Relaxed point defects in HgCaSr2Mo4O16 (P-4)

Each is one defect in a periodic cell, named by the atoms that it adds and removes. Nearby atoms may have rearranged, and its site needn't be the most stable one. Unless it was free, the lattice is the bulk crystal's, which may come from another functional.

One interstitial H atom (Ca8HHg8Mo32O128Sr16, charge +1), loosely relaxed in r2SCAN+rVV10:
193
Lattice="-10.6085 -10.6085 0 10.6085 -10.6085 0 0 -10.6085 11.5628" pbc="T T T"
Ca -2.617 -18.592 0.019
Ca -7.953 -13.242 0.013
Ca 2.644 -7.94 0.007
Mo -0.019 -5.305 0.015
Mo 5.297 -5.322 0.003
O -4.488 -17.213 0.915
O 0.832 -17.171 0.939
O -0.822 -14.671 0.931
O 4.481 -14.65 0.916
O -6.107 -14.641 0.928
O -9.78 -11.863 0.946
O -4.484 -11.891 0.918
O 0.82 -11.855 0.916
O 6.117 -11.868 0.926
O -0.807 -9.36 0.921
O -6.097 -9.349 0.94
O 4.501 -9.333 0.916
O -4.478 -6.561 0.925
O -0.783 -19.968 0.952
O 0.823 -6.553 0.954
O -0.841 -4.054 0.966
O 3.419 -17.18 1.847
O 1.876 -14.651 1.821
O 1.971 -19.931 1.949
O -1.896 -17.212 1.898
O -3.398 -14.68 1.86
O 7.196 -14.643 1.86
O -7.198 -11.851 1.926
O -1.902 -11.891 1.861
O 3.393 -11.862 1.856
O 8.688 -11.88 1.918
O -3.385 -9.351 1.867
O 1.912 -9.323 1.882
O 7.234 -9.349 1.914
O -1.89 -6.569 1.856
O 3.41 -6.558 1.878
O 1.923 -4.021 1.905
Mo 2.646 -15.907 2.81
Mo -2.641 -5.296 2.838
Sr 0.01 -23.856 2.89
Mo -2.64 -21.218 2.921
Mo 2.689 -21.204 2.947
Sr 0.032 -18.577 2.905
Mo -2.642 -15.93 2.869
Sr -5.294 -13.279 2.872
Sr 0.004 -13.257 2.862
Sr 5.303 -13.228 2.85
Mo -2.636 -10.621 2.856
Mo 2.651 -10.602 2.863
Sr -5.292 -7.965 2.868
Sr -0.006 -7.961 2.885
Sr 5.311 -7.961 2.882
Mo 2.657 -5.304 2.885
O 1.411 -16.671 3.829
O 6.712 -16.691 3.832
O 3.897 -15.103 3.787
O 9.223 -15.148 3.838
O -3.905 -11.388 3.837
O 3.927 -9.856 3.849
O 1.382 -21.951 3.889
O -1.353 -20.463 3.891
O -3.91 -16.677 3.862
O -6.681 -15.166 3.875
O -1.375 -15.16 3.854
O 1.386 -11.365 3.85
O 6.694 -11.367 3.911
O -1.369 -9.867 3.85
O 1.383 -6.063 3.867
O 3.962 -20.447 3.959
O 6.725 -14.088 4.741
O -1.401 -23.043 4.815
O -3.872 -19.389 4.791
O -6.71 -17.753 4.794
O -1.388 -17.755 4.814
O 3.934 -17.662 4.781
O -9.205 -14.076 4.812
O -3.894 -14.087 4.787
O 1.406 -14.073 4.787
O -1.409 -12.459 4.789
O -6.73 -12.45 4.766
O 3.899 -12.44 4.786
O -3.883 -8.803 4.783
O 1.416 -8.776 4.796
O -1.424 -7.129 4.817
O 1.493 -19.371 4.856
Hg 5.312 -15.824 5.547
Hg -0.032 -15.876 5.742
Mo 7.976 -13.307 5.741
Hg -5.265 -10.673 5.722
Mo 2.646 -23.857 5.766
Hg 0.007 -21.205 5.79
Mo -2.635 -18.579 5.772
Mo 2.678 -18.434 5.776
Hg -5.298 -15.924 5.761
Mo -2.651 -13.271 5.754
Mo 2.644 -13.246 5.751
Hg 0.008 -10.616 5.756
Hg 5.296 -10.603 5.752
Mo -2.655 -7.983 5.767
Mo 2.657 -7.96 5.764
Hg 0.023 -5.328 5.758
O -1.839 -25.189 6.683
O 1.843 -22.59 6.722
O -7.135 -19.81 6.734
O -1.825 -19.825 6.746
O -8.768 -17.327 6.734
O -3.452 -17.343 6.741
O 1.838 -17.155 6.657
O -7.141 -14.476 6.741
O -1.843 -14.518 6.723
O 3.456 -14.473 6.743
O -3.463 -12.03 6.732
O 1.834 -11.997 6.714
O -1.841 -9.237 6.714
O -3.483 -22.78 6.793
O 7.076 -17.43 6.792
O 3.572 -19.447 6.937
O 4.546 -22.566 7.617
O -4.546 -19.863 7.641
O -6.047 -17.299 7.649
O -4.555 -14.531 7.648
O 4.57 -12.017 7.64
O 0.756 -25.132 7.667
O -0.754 -22.622 7.66
O 6.047 -19.927 7.666
O 0.779 -19.796 7.652
O -0.737 -17.298 7.694
O 9.862 -17.329 7.659
O 5.979 -14.75 7.695
O 0.717 -14.5 7.67
O -0.758 -11.977 7.67
O 0.762 -9.245 7.678
O 4.61 -16.986 7.755
H 5.18 -16.169 7.927
Sr -2.579 -26.546 8.649
Sr -2.664 -21.254 8.638
Sr 2.664 -21.186 8.623
Mo -5.295 -18.58 8.627
Mo 5.321 -18.598 8.558
Sr -7.945 -15.913 8.643
Mo 5.295 -13.322 8.596
Mo -5.311 -13.242 8.611
Mo 0.013 -23.868 8.665
Mo -0.002 -18.57 8.679
Sr -2.656 -15.914 8.652
Sr 2.534 -15.853 8.691
Mo -0.021 -13.24 8.675
Sr -2.63 -10.625 8.663
Sr 2.668 -10.623 8.65
Mo 0.018 -7.973 8.664
O 1.286 -28.436 9.649
O -1.265 -24.621 9.644
O 4.031 -24.578 9.612
O -4.043 -23.221 9.592
O 1.29 -23.105 9.638
O 6.56 -23.125 9.62
O -6.561 -19.31 9.63
O 4.099 -19.26 9.612
O 6.571 -17.918 9.559
O -4.025 -17.848 9.625
O 4.019 -13.974 9.622
O -1.276 -19.336 9.652
O 9.351 -19.319 9.656
O 1.284 -17.823 9.654
O -1.296 -13.991 9.655
O 1.269 -12.514 9.657
O -1.245 -27.356 10.611
O -4.057 -25.782 10.572
O 1.247 -25.704 10.576
O -6.57 -22.029 10.616
O -1.25 -22.046 10.578
O 4.063 -21.988 10.562
O -9.331 -20.406 10.609
O -4.049 -20.44 10.577
O 1.264 -20.391 10.575
O 6.593 -20.408 10.616
O -6.548 -16.724 10.58
O -1.246 -16.735 10.598
O 4.032 -16.706 10.602
O -4.051 -15.099 10.587
O 1.228 -15.071 10.643
O -1.247 -11.43 10.609
Mo 0.014 -26.527 11.549
Ca -2.65 -23.895 11.539
Ca 2.658 -23.853 11.521
Ca 7.944 -23.863 11.547
Mo 0.004 -21.216 11.522
Mo 5.316 -21.209 11.543
Ca -7.934 -18.573 11.541
Ca -2.656 -18.581 11.532
Mo -5.301 -15.912 11.542
Mo -5.301 -21.227 11.553
Mo 0.017 -10.614 11.552

One interstitial H atom (Ca8HHg8Mo32O128Sr16, charge -1), relaxed in r2SCAN+rVV10:
193
Lattice="-10.6085 -10.6085 0 10.6085 -10.6085 0 0 -10.6085 11.5628" pbc="T T T"
Mo 0.009 -21.189 0.01
Ca -2.654 -18.549 0.014
Ca 2.653 -13.269 0.022
Ca 7.959 -13.256 0.012
Mo 0.006 -10.633 0.006
Mo 5.316 -10.614 0.027
Ca 2.658 -7.977 0.005
O -0.831 -19.931 0.928
O 0.815 -17.178 0.948
O -6.108 -14.674 0.947
O -4.494 -11.874 0.914
O 0.853 -11.882 0.94
O -6.149 -9.375 0.921
O -4.492 -6.544 0.925
O 0.828 -6.55 0.948
O -0.823 -4.063 0.928
O -4.471 -17.148 0.976
O -0.807 -14.667 0.955
O 4.477 -14.697 0.987
O 6.133 -11.855 0.996
O -9.743 -11.791 1.014
O -0.812 -9.371 0.954
O 4.494 -9.368 0.982
O 1.824 -19.949 1.773
O -7.228 -11.93 1.777
O -1.812 -11.872 1.763
O -3.398 -9.324 1.809
O 3.413 -6.6 1.849
O -1.903 -17.172 1.904
O 3.396 -17.219 1.896
O 1.908 -14.667 1.908
O -3.387 -14.618 1.905
O 7.212 -14.615 1.858
O 3.411 -11.894 1.915
O 8.72 -11.86 1.893
O 1.915 -9.352 1.901
O 7.216 -9.328 1.918
O -1.908 -6.587 1.87
O 1.897 -4.025 1.857
Mo -8.115 -10.699 2.677
Mo -2.565 -10.591 2.757
Mo -2.668 -5.3 2.837
Mo 2.661 -5.315 2.822
Sr -5.304 -18.553 2.907
Sr -0.022 -18.557 2.909
Mo -2.655 -15.9 2.89
Mo 2.664 -15.941 2.888
Sr 0.013 -13.258 2.895
Sr 5.306 -13.282 2.911
Sr -5.293 -13.246 2.902
Mo 2.67 -10.614 2.898
Mo 7.95 -10.611 2.899
Sr -5.275 -7.965 2.868
Sr 0.018 -7.949 2.887
Sr -0.049 -2.707 2.875
O 1.255 -21.964 3.721
O 3.788 -20.435 3.676
O -3.777 -11.406 3.704
O 6.662 -16.635 3.816
O -6.692 -15.18 3.82
O 9.187 -15.165 3.846
O -1.294 -9.884 3.793
O 1.414 -6.061 3.825
O -1.398 -20.454 3.885
O 1.397 -16.706 3.873
O -3.926 -16.647 3.877
O 3.928 -15.189 3.88
O -1.39 -15.138 3.88
O 1.408 -11.374 3.883
O 6.682 -11.375 3.88
O 3.938 -9.852 3.885
H 4.237 -20.868 4.501
O -6.997 -12.528 4.582
O -3.696 -8.667 4.666
O -1.424 -23.051 4.801
O -3.907 -19.384 4.815
O 3.895 -17.784 4.804
O -6.699 -17.744 4.825
O -1.433 -17.742 4.81
O -3.907 -14.064 4.839
O 1.427 -14.09 4.806
O 6.71 -14.08 4.826
O 3.903 -12.448 4.808
O 1.437 -8.768 4.8
O -1.29 -7.102 4.85
O 1.364 -19.412 4.85
O -9.365 -14.124 4.858
O -1.36 -12.465 4.856
Mo 2.557 -23.907 5.741
Hg -0.003 -21.205 5.796
Mo -7.945 -18.561 5.784
Mo -2.666 -18.566 5.785
Mo 2.587 -18.5 5.783
Hg 5.303 -15.968 5.79
Hg -5.313 -15.867 5.795
Hg 0.002 -15.911 5.782
Mo -2.592 -13.334 5.798
Mo 2.655 -13.257 5.779
Mo 7.951 -13.258 5.784
Hg -0.036 -10.604 5.766
Hg 5.301 -10.611 5.78
Mo -2.583 -7.92 5.773
Hg -0.009 -5.318 5.786
Hg -5.16 -10.728 5.95
O -3.467 -22.614 6.747
O 1.835 -22.586 6.698
O -1.846 -19.808 6.747
O -8.779 -17.326 6.749
O 7.151 -17.289 6.71
O 1.777 -17.196 6.701
O -1.783 -14.631 6.714
O -7.145 -14.516 6.675
O 1.837 -12.008 6.733
O -1.837 -9.23 6.735
O -1.827 -25.093 6.76
O -7.138 -19.809 6.755
O -3.482 -17.332 6.758
O 3.475 -14.483 6.759
O 3.357 -19.599 6.885
O -3.341 -12.204 6.907
O 0.784 -25.11 7.687
O -0.741 -22.594 7.694
O -4.546 -19.841 7.678
O 0.724 -19.84 7.743
O -6.077 -17.315 7.681
O -0.766 -17.329 7.727
O 9.83 -17.307 7.691
O 0.774 -14.494 7.724
O 6.074 -14.506 7.677
O -0.71 -11.985 7.75
O 4.548 -11.981 7.676
O 0.746 -9.221 7.687
O 6.11 -19.725 7.84
O 4.581 -17.221 7.753
O -4.571 -14.606 7.782
O 4.516 -22.75 7.882
Mo -5.301 -23.858 8.662
Mo 0.014 -23.86 8.684
Sr -2.643 -21.217 8.659
Sr 2.685 -21.214 8.662
Sr 7.957 -21.22 8.696
Mo -5.31 -18.575 8.664
Mo -0.014 -18.575 8.731
Mo 10.601 -18.567 8.678
Sr -7.948 -15.902 8.651
Sr -2.642 -15.933 8.674
Sr 2.648 -15.911 8.661
Sr 7.951 -15.905 8.663
Mo 0.021 -13.256 8.734
Sr 2.64 -10.613 8.65
Mo 5.336 -23.958 8.834
Mo 5.295 -18.495 8.778
O 1.267 -28.415 9.656
O -1.251 -24.629 9.668
O -4.024 -23.119 9.651
O 1.303 -23.127 9.66
O -6.583 -19.325 9.652
O -1.295 -19.328 9.709
O 4.027 -19.311 9.732
O 9.332 -19.312 9.672
O -4.048 -17.818 9.66
O 1.275 -17.816 9.698
O -1.275 -14.018 9.689
O 4.046 -14.018 9.653
O 1.295 -12.503 9.728
O 4.051 -24.72 9.817
O 6.607 -23.114 9.763
O 6.567 -17.739 9.776
O -1.252 -27.337 10.607
O -4.033 -25.681 10.624
O 1.262 -25.711 10.613
O -1.217 -22.056 10.575
O -6.547 -22.047 10.566
O 4.061 -22.048 10.647
O -9.373 -20.382 10.586
O -4.06 -20.399 10.58
O 1.253 -20.415 10.62
O -6.574 -16.76 10.611
O -1.244 -16.753 10.603
O 4.061 -16.731 10.604
O -4.061 -15.082 10.599
O 1.25 -15.096 10.592
O -1.222 -11.435 10.635
O 6.576 -20.391 10.657
Mo 5.283 -26.517 11.542
Ca -2.639 -23.875 11.546
Mo -5.307 -21.224 11.53
Ca -2.66 -18.57 11.548
Ca -7.952 -18.542 11.523
Mo 0.004 -15.923 11.547
Ca 2.671 -13.307 11.516
Mo -5.284 -26.527 11.554
Mo 0.005 -26.526 11.56

One interstitial H atom (Ca4HHg4Mo16O64Sr8, charge +1), loosely relaxed in HSE06:
97
Lattice="10.6085 0 0 0 10.6085 0 0 0 11.5628" pbc="T T T"
Ca 7.973 2.598 0.033
Ca 2.659 2.655 0.03
Mo 5.278 5.28 0.022
Mo 10.588 5.297 0.045
Ca 7.922 7.938 0.003
Ca 2.643 8.005 0.01
Mo 5.303 10.604 0.008
O 4.53 1.271 0.934
O 6.111 4.01 0.917
O 4.475 6.572 0.918
O 6.082 9.326 0.925
O 0.798 9.381 0.944
O 9.84 1.228 0.953
O 0.832 4.069 0.974
O 9.744 6.522 0.98
O 7.17 6.533 1.847
O 1.86 6.581 1.845
O 7.246 1.232 1.944
O 8.72 4.013 1.887
O 3.432 4.062 1.85
O 1.997 1.299 2.018
O 8.653 9.329 1.954
O 3.369 9.396 1.962
Mo 2.63 5.315 2.794
Mo 7.962 5.297 2.819
Sr 0.013 2.632 2.931
Sr 5.314 2.635 2.892
Sr 5.292 7.971 2.859
Sr 10.603 7.981 2.896
Mo 7.965 10.594 2.947
Mo 2.678 0.021 2.997
O 6.731 4.532 3.818
O 1.418 4.556 3.806
O 3.851 6.105 3.781
O 9.189 6.059 3.815
O 9.26 0.716 3.895
O 6.693 9.838 3.918
O 1.365 9.899 3.915
O 3.966 0.747 3.99
O 6.781 1.825 4.788
O 3.949 3.558 4.826
O 6.683 7.12 4.774
O 3.824 8.745 4.77
O 9.17 8.735 4.85
O 1.513 1.877 4.894
O 9.228 3.464 4.898
O 1.336 7.16 4.867
Hg 5.287 5.391 5.525
Hg 10.585 5.32 5.749
Hg 5.33 10.529 5.738
Mo 7.983 2.603 5.798
Mo 2.677 2.812 5.8
Mo 7.955 7.865 5.755
Mo 2.595 7.985 5.773
Hg 10.605 10.607 5.823
O 1.833 4.089 6.649
O 8.76 1.328 6.728
O 8.737 6.583 6.663
O 1.838 9.265 6.718
O 7.106 3.734 6.818
O 3.409 6.785 6.755
O 7.137 8.991 6.817
O 3.533 1.801 6.96
O 6.011 1.258 7.645
O 4.575 9.224 7.606
O 0.757 1.401 7.72
O 5.936 6.456 7.699
O 0.683 6.744 7.75
O 9.851 9.207 7.727
O 9.882 3.857 7.759
O 4.624 4.215 7.767
H 5.189 5.05 7.917
Mo 5.319 2.598 8.536
Sr 2.666 0.011 8.649
Mo 5.271 7.903 8.559
Mo 0.008 2.614 8.746
Sr 8.014 5.273 8.675
Sr 2.529 5.359 8.708
Sr 7.948 10.551 8.674
Mo 10.577 7.984 8.751
O 6.565 3.235 9.533
O 4.121 1.958 9.593
O 4 7.295 9.576
O 6.517 8.582 9.566
O 9.345 1.855 9.705
O 1.294 3.374 9.681
O 9.284 7.226 9.681
O 1.259 8.731 9.695
O 6.575 0.743 10.628
O 1.269 0.815 10.623
O 4.034 4.516 10.621
O 9.375 4.463 10.648
O 6.508 6.018 10.585
O 1.179 6.143 10.645
O 9.355 9.776 10.626
O 4.04 9.852 10.618
Mo 0.006 10.605 11.542

One interstitial H atom (Ca4HHg4Mo16O64Sr8, charge -1), loosely relaxed in HSE06:
97
Lattice="10.6085 0 0 0 10.6085 0 0 0 11.5628" pbc="T T T"
Mo 0.017 0.022 0.015
Mo 5.315 0.013 0.008
Ca 7.947 2.682 0.012
Ca 7.973 7.978 0.002
O 9.802 1.275 0.926
O 0.814 4.071 0.94
O 9.805 6.542 0.938
O 4.481 1.238 0.956
O 6.124 4.119 0.965
O 4.503 6.526 0.99
O 0.89 9.433 0.992
O 6.115 9.383 0.96
O 1.843 1.275 1.786
O 7.238 1.308 1.837
O 3.377 9.307 1.803
O 8.817 9.377 1.759
O 3.405 4 1.861
O 8.696 4.054 1.89
O 1.913 6.572 1.894
O 7.232 6.647 1.873
Mo 8.054 0.029 2.749
Mo 2.509 10.539 2.68
Mo 2.677 5.282 2.828
Mo 7.939 5.345 2.825
Sr 5.332 2.673 2.895
Sr 10.602 2.689 2.905
Sr 10.571 7.92 2.878
Sr 5.325 7.973 2.933
O 3.784 0.778 3.688
O 6.861 9.826 3.679
O 1.286 9.886 3.707
O 9.302 0.73 3.784
O 1.441 4.535 3.814
O 6.673 4.654 3.806
O 3.927 5.992 3.821
O 9.172 6.077 3.826
H 4.242 0.349 4.512
O 3.587 8.637 4.573
O 6.938 2.033 4.661
O 1.381 1.852 4.865
O 3.91 3.44 4.856
O 9.328 3.528 4.877
O 1.239 7.105 4.879
O 6.695 7.189 4.9
O 9.237 8.749 4.869
Mo 2.543 7.928 5.745
Hg 10.568 0.04 5.789
Mo 8.035 2.727 5.782
Mo 2.581 2.759 5.799
Hg 5.302 5.321 5.826
Hg 10.604 5.313 5.8
Mo 8.025 7.896 5.821
Hg 5.441 10.502 5.958
O 8.746 1.391 6.706
O 7.164 3.956 6.703
O 1.776 4.062 6.694
O 8.832 6.606 6.717
O 3.451 6.732 6.671
O 1.847 9.275 6.658
O 3.292 1.67 6.916
O 7.331 9.03 6.926
O 0.684 1.411 7.772
O 9.817 3.88 7.76
O 4.593 4.007 7.778
O 6.042 6.668 7.809
O 0.803 6.779 7.765
O 9.941 9.245 7.782
O 6.115 1.548 7.87
O 4.519 9.077 7.93
Sr 2.678 0.018 8.654
Sr 7.967 0.024 8.697
Sr 2.661 5.335 8.665
Sr 7.964 5.318 8.686
Mo 10.581 2.662 8.758
Mo 5.3 2.752 8.799
Mo 0.043 7.992 8.768
Mo 5.34 7.888 8.865
O 4.031 1.937 9.722
O 9.313 1.916 9.729
O 1.264 3.431 9.686
O 9.365 7.217 9.695
O 1.324 8.729 9.734
O 6.56 3.505 9.787
O 4.065 7.113 9.825
O 6.615 8.726 9.766
O 1.228 0.835 10.609
O 6.556 0.839 10.643
O 4.056 4.488 10.642
O 9.376 4.499 10.618
O 1.248 6.126 10.62
O 6.554 6.166 10.638
O 4.078 9.805 10.629
O 9.431 9.795 10.61
Ca 2.666 2.68 11.532
Mo 0.009 5.308 11.556
Mo 5.305 5.327 11.557
Ca 2.667 7.924 11.556

One interstitial H atom (Ca4HHg4Mo16O64Sr8, atomic moments summing to 0.8 μB), loosely relaxed in HSE06:
97
Lattice="10.6085 0 0 0 10.6085 0 0 0 11.5628" pbc="T T T"
Ca 2.651 2.646 0.017
Ca 7.96 2.609 0.025
Mo 5.28 5.285 0.023
Mo 10.585 5.296 0.04
Ca 7.931 7.948 0.003
Ca 2.649 7.987 0.014
Mo 5.304 10.601 0.005
O 9.811 1.23 0.933
O 4.51 1.255 0.932
O 6.116 4.026 0.927
O 4.469 6.547 0.945
O 6.097 9.337 0.928
O 0.811 9.385 0.934
O 0.829 4.072 0.97
O 9.743 6.518 0.979
O 3.429 4.038 1.84
O 1.858 6.575 1.85
O 7.163 6.55 1.833
O 7.229 1.247 1.886
O 1.911 1.29 1.897
O 8.723 4.018 1.881
O 8.706 9.329 1.875
O 3.38 9.359 1.877
Mo 2.638 5.3 2.784
Mo 7.953 5.31 2.801
Mo 2.631 0.006 2.863
Sr 0.015 2.632 2.923
Sr 5.314 2.627 2.892
Sr 5.289 7.982 2.871
Sr 10.598 7.979 2.895
Mo 7.994 10.602 2.86
O 9.275 0.715 3.835
O 3.883 0.755 3.826
O 1.433 4.535 3.797
O 6.719 4.56 3.797
O 3.866 6.065 3.771
O 9.167 6.082 3.801
O 6.754 9.835 3.819
O 1.348 9.902 3.835
O 6.85 1.905 4.734
O 3.761 8.681 4.726
O 3.949 3.517 4.841
O 6.674 7.14 4.794
O 1.493 1.87 4.92
O 9.279 3.488 4.891
O 1.304 7.137 4.863
O 9.188 8.742 4.871
Hg 5.299 5.381 5.564
Hg 10.589 5.321 5.745
Hg 5.305 10.56 5.741
Mo 8.013 2.643 5.792
Mo 2.664 2.809 5.822
Mo 7.97 7.854 5.77
Mo 2.577 7.954 5.773
Hg 10.607 10.604 5.79
O 8.755 1.334 6.717
O 1.822 4.109 6.651
O 8.757 6.552 6.659
O 3.405 6.743 6.739
O 1.843 9.268 6.703
O 7.133 3.8 6.785
O 7.185 8.932 6.881
O 3.497 1.829 7.017
O 0.752 1.403 7.735
O 4.555 9.129 7.744
O 6.032 1.361 7.768
O 9.872 3.845 7.766
O 4.633 4.226 7.795
O 5.938 6.446 7.772
O 0.701 6.76 7.757
O 9.868 9.211 7.752
H 5.184 5.064 7.952
Sr 2.676 0.003 8.639
Mo 5.295 2.644 8.651
Sr 8.021 5.279 8.676
Sr 2.527 5.36 8.707
Mo 5.285 7.861 8.686
Sr 7.938 10.553 8.663
Mo 0 2.61 8.757
Mo 10.591 7.989 8.77
O 6.551 3.323 9.624
O 4.086 1.943 9.675
O 9.326 1.853 9.704
O 1.283 3.388 9.69
O 4.005 7.214 9.687
O 9.301 7.212 9.694
O 6.546 8.605 9.65
O 1.284 8.73 9.704
O 1.245 0.821 10.597
O 6.565 0.765 10.625
O 4.043 4.503 10.622
O 9.372 4.457 10.648
O 6.513 6.049 10.604
O 1.178 6.144 10.645
O 4.055 9.831 10.61
O 9.377 9.769 10.603
Mo 0.003 10.607 11.537
